Relaxed surfaces of CHf2H2 (P-3m1)

Miller indices refer to the conventional cell with roughly a = 3.3 Å, c = 5.3 Å. A slab's termination, or an adsorbate's site, needn't be the most stable one. Unless it was free, the lattice is the bulk crystal's, which may come from another functional.

A (0001) slab (3 C, 6 H and 6 Hf atoms), relaxed in r2SCAN:
15
Lattice="3.2992 0 0 -1.6496 2.8572 0 0 0 29.9416" pbc="T T F"
H 0 1.905 7.352
Hf 1.65 0.952 8.348
C 0 0 9.568
Hf 0 1.905 10.821
H 1.65 0.952 11.667
H 0 1.905 12.881
Hf 1.65 0.952 13.716
C 0 0 14.971
Hf 0 1.905 16.226
H 1.65 0.952 17.06
H 0 1.905 18.274
Hf 1.65 0.952 19.121
C 0 0 20.374
Hf 0 1.905 21.593
H 1.65 0.952 22.59
